Relaxed surfaces of SiMgN2 (I-42d)

Miller indices refer to the conventional cell with roughly a = 4.6 Å, c = 8.1 Å. A slab's termination, or an adsorbate's site, needn't be the most stable one. Unless it was free, the lattice is the bulk crystal's, which may come from another functional.

A (110) slab (8 Mg, 16 N and 8 Si atoms), relaxed in r2SCAN:
32
Lattice="5.157 0 0 -1.067 5.0454 0 0 0 26.0931" pbc="T T F"
N 0.351 2.008 7.177
Mg -0.009 0.046 7.358
Si 1.801 2.592 7.642
N 2.236 4.219 7.6
N 2.73 1.709 8.783
Mg 4.575 2.542 8.945
Si 1.538 5.023 8.981
N -0.132 4.564 9.183
N 2.441 4.57 10.417
Si 0.025 0.001 10.603
Mg 2.053 2.52 10.639
N 0.126 1.737 10.8
N -0.389 4.258 12.026
Si -0.512 2.524 12.226
Mg 1.539 5.045 12.242
N 2.973 2.05 12.446
N 0.395 2.05 13.647
Si 2.066 2.524 13.867
Mg -1.039 5.045 13.851
N 2.189 4.258 14.067
N 2.705 1.737 15.293
Si 2.604 0.001 15.49
Mg -0.526 2.52 15.455
N -0.138 4.57 15.676
N 2.446 4.564 16.91
Mg 1.997 2.542 17.148
Si -1.04 5.023 17.112
N 0.151 1.709 17.31
Si 4.379 2.592 18.451
N -0.342 4.219 18.493
Mg 2.569 0.046 18.735
N 2.929 2.008 18.916

A (102) slab (14 Mg, 28 N and 14 Si atoms), relaxed in r2SCAN:
56
Lattice="4.5926 0 0 0 12.1886 0 0 0 23.7551" pbc="T T F"
N 1.271 3.382 7.162
N 0.891 0.134 7.337
Mg 2.169 1.618 7.322
N 1.52 6.233 7.372
Mg 2.17 10.824 7.389
Si 2.107 4.674 7.636
N 1.182 9.069 7.55
Si 2.131 7.73 7.695
Mg 0.025 2.968 8.748
N 3.494 7.815 8.671
Mg 0.003 6.09 8.845
Si 0.005 9.184 8.826
N 3.705 10.652 8.814
Si 0.03 12.187 8.774
N 3.246 4.583 8.91
N 3.436 1.296 9.008
N 1.114 0.025 10.205
Si 2.294 1.308 10.349
N 0.877 8.943 10.342
N 1.45 2.855 10.363
Si 2.33 4.344 10.412
Mg 2.299 10.521 10.361
Mg 2.322 7.44 10.453
N 1.194 5.682 10.57
N 3.469 4.376 11.725
N 3.145 1.11 11.878
Mg 0.008 2.598 11.85
Si 0.034 5.664 11.89
N 3.786 7.204 11.878
Si 0.034 8.744 11.865
Mg 0.008 11.81 11.905
N 3.469 10.032 12.03
N 1.194 8.726 13.185
Mg 2.322 6.968 13.302
Si 2.33 10.064 13.343
Si 2.294 0.912 13.406
Mg 2.299 3.887 13.394
N 0.877 5.466 13.413
N 1.45 11.554 13.392
N 1.114 2.195 13.55
N 3.436 0.923 14.747
N 3.246 9.826 14.846
N 3.705 3.756 14.941
Si 0.005 5.224 14.929
Mg 0.003 8.318 14.91
Si 0.03 2.222 14.981
Mg 0.025 11.44 15.007
N 3.494 6.593 15.084
Si 2.131 6.678 16.06
Si 2.107 9.734 16.119
N 1.182 5.339 16.205
Mg 2.169 0.602 16.433
N 0.891 2.085 16.418
Mg 2.17 3.585 16.366
N 1.52 8.175 16.384
N 1.271 11.026 16.593

A (101) slab (12 Mg, 24 N and 12 Si atoms), relaxed in r2SCAN:
48
Lattice="4.5926 0 0 0 9.235 0 0 0 26.2734" pbc="T T F"
N 0.843 6.881 7.218
Mg 0.601 8.885 7.427
Mg 2.169 5.493 7.659
N 1.197 3.707 8.412
N 3.549 8.329 8.525
Si 4.582 6.934 8.671
Si 2.106 2.416 8.928
N 1.492 0.858 8.973
N 3.679 5.505 9.148
Si 4.573 4.106 9.607
Si 2.35 8.64 9.655
N 3.477 2.731 9.851
N 1.145 7.414 9.986
Mg 4.563 1.033 10.473
Mg 2.258 5.812 10.657
N 0.818 4.358 11.144
N 3.114 9.015 11.177
Mg 2.267 2.922 11.687
Mg 4.549 7.55 11.66
N 1.089 1.34 12.349
N 3.396 5.954 12.387
Si 2.244 0.05 12.644
Si 4.55 4.674 12.656
N 3.693 3.227 13.137
N 1.39 7.845 13.137
Si 4.55 1.781 13.617
Si 2.244 6.404 13.629
N 3.396 0.5 13.886
N 1.089 5.115 13.924
Mg 2.267 3.533 14.586
Mg 4.549 8.139 14.614
N 0.818 2.096 15.129
N 3.114 6.675 15.096
Mg 2.258 0.642 15.616
Mg 4.563 5.422 15.8
N 1.145 8.276 16.288
N 3.477 3.723 16.423
Si 2.35 7.05 16.618
Si 4.573 2.349 16.667
N 3.679 0.95 17.126
Si 2.106 4.038 17.346
N 1.492 5.597 17.3
Si 4.582 8.755 17.603
N 3.549 7.361 17.748
N 1.197 2.747 17.862
Mg 2.169 0.961 18.614
Mg 0.601 6.804 18.847
N 0.843 8.808 19.055
